Relaxed crystal structures

YNi4Ge2 (P42/mnm), relaxed in r2SCAN:
{"group": "P4_2/mnm", "cell": {"a": 7.246, "c": 3.713}, "sites": [["Y", "2a", 0, 0, 0], ["Ni", "8i", 0.1549, 0.5852, 0], ["Ge", "4f", 0.2794, 0.2794, 0]]}

Y3Co2Ge7 (Cmmm), relaxed in r2SCAN:
{"group": "Cmmm", "cell": {"a": 4.164, "b": 25.034, "c": 4.173}, "sites": [["Y", "2a", 0, 0, 0], ["Y", "4j", 0, 0.3156, 0.5], ["Co", "4i", 0, 0.1287, 0], ["Ge", "2c", 0.5, 0, 0.5], ["Ge", "4i", 0, 0.22, 0], ["Ge", "4i", 0, 0.4103, 0], ["Ge", "4j", 0, 0.0894, 0.5]]}

YPd2Ge (Pnma), relaxed in r2SCAN:
{"group": "Pnma", "cell": {"a": 7.395, "b": 7.067, "c": 5.577}, "sites": [["Y", "4c", 0.0295, 0.25, 0.1457], ["Pd", "8d", 0.1808, 0.0519, 0.5881], ["Ge", "4c", 0.3791, 0.25, 0.8551]]}

YNi4Ge2 (Pnma), relaxed in r2SCAN:
{"group": "Pnma", "cell": {"a": 11.259, "b": 4.024, "c": 8.638}, "sites": [["Y", "4c", 0.1723, 0.25, 0.1788], ["Ni", "4c", 0.0191, 0.25, 0.8786], ["Ni", "4c", 0.1485, 0.25, 0.5113], ["Ni", "4c", 0.2405, 0.25, 0.8824], ["Ni", "4c", 0.44, 0.25, 0.1649], ["Ge", "4c", 0.3659, 0.25, 0.4254], ["Ge", "4c", 0.4465, 0.25, 0.8836]]}

YCu2Ge2 (I4/mmm), relaxed in PBEsol:
{"group": "I4/mmm", "cell": {"a": 4.002, "c": 10.185}, "sites": [["Y", "2a", 0, 0, 0], ["Cu", "4d", 0, 0.5, 0.25], ["Ge", "4e", 0, 0, 0.3802]]}
